Pb2ZnO2Br2 (C2/m)

This crystal was built from Pb2CdO2I2 (C2/m; itself a constructed crystal) by replacing Cd by Zn, then replacing I by Br.

Method
Structure relaxed by r2SCAN+rVV10 in our DFT code. Also run on that structure: the hybrid HSE06 (our DFT code). Relaxed separately: rVV10 (our DFT code).

Computing times, on virtual CPUs of a shared AMD EPYC server
Method | k-points | One run
r2SCAN+rVV10 (our DFT code) | 7×7×4 | 47 s on 1 CPU
rVV10 (our DFT code) | 7×7×4 | 33 s on 1 CPU
r2SCAN+rVV10 (our DFT code, second run) | 7×7×4 | 30 s on 1 CPU
HSE06 (our DFT code) | 4×4×2 | 41 s on 1 CPU
M06-SX (VASP) | 4×4×2 | not given
HSE06+BSE (VASP) | 7×7×4 | not given
One run is the wall time to compute the 7-atom cell from scratch, at fixed geometry with those k-points, plus any analysis of its bands, orbitals and charges, which differs between methods. The time of a method with +BSE in its name includes its semilocal bands and screening, but not the run whose gap it borrows.

Spin-orbit coupling is left out of the properties listed below, though the crystal holds Pb. The formation energy's elemental references include the Br2 molecule.

Properties
Property | Method and value
Band gap (eV) | r2SCAN+rVV10 gives 2.65, HSE06 gives 3.20, rVV10 gives 2.22
Formation energy (eV/atom) | r2SCAN+rVV10 gives −1.412, rVV10 gives −1.357
Volume per atom (Å³) | r2SCAN+rVV10 gives 21.23, rVV10 gives 22.22
Bulk modulus (GPa) | rVV10 gives 43
Harmonic-mean electron mass (m_e) | r2SCAN+rVV10 gives 0.413, rVV10 gives 0.444
Harmonic-mean hole mass (m_e) | r2SCAN+rVV10 gives 0.84, rVV10 gives 0.96

In r2SCAN+rVV10 the gap is indirect; the valence edge is mainly O p and Br p; the conduction edge is mainly Pb p. Excitons were added by the Bethe-Salpeter equation (HSE06+BSE, in VASP), on r2SCAN bands moved rigidly to the gap of HSE06. The equation's k-mesh and limited bands can put its refractive index 5% off, or 10% near the absorption edge. HSE06's gap is often 1 to 3 eV too narrow in a wide-gap crystal, and about 1 eV in a thin film, which puts the excitons too low by as much, and an index up to 15% too high. In HSE06+BSE, the mean refractive index at 589 nm is 2.59.

Stability
At 0 K, r2SCAN+rVV10 finds no imaginary vibration at the zone centre.

Structure
The crystal is monoclinic (C2/m). Its primitive cell in JSON:
{"lattice_angstrom": [[5.7971, -1.9356, -0.0229], [5.7971, 1.9356, -0.0229], [-4.0815, 0.0, 6.6372]], "species": ["O", "O", "Zn", "Br", "Br", "Pb", "Pb"], "fractional": [[0.1799, 0.1799, 0.0596], [0.8201, 0.8201, 0.9404], [0.0, 0.0, 0.0], [0.4344, 0.4344, 0.6946], [0.5656, 0.5656, 0.3054], [0.19, 0.19, 0.7668], [0.81, 0.81, 0.2332]]}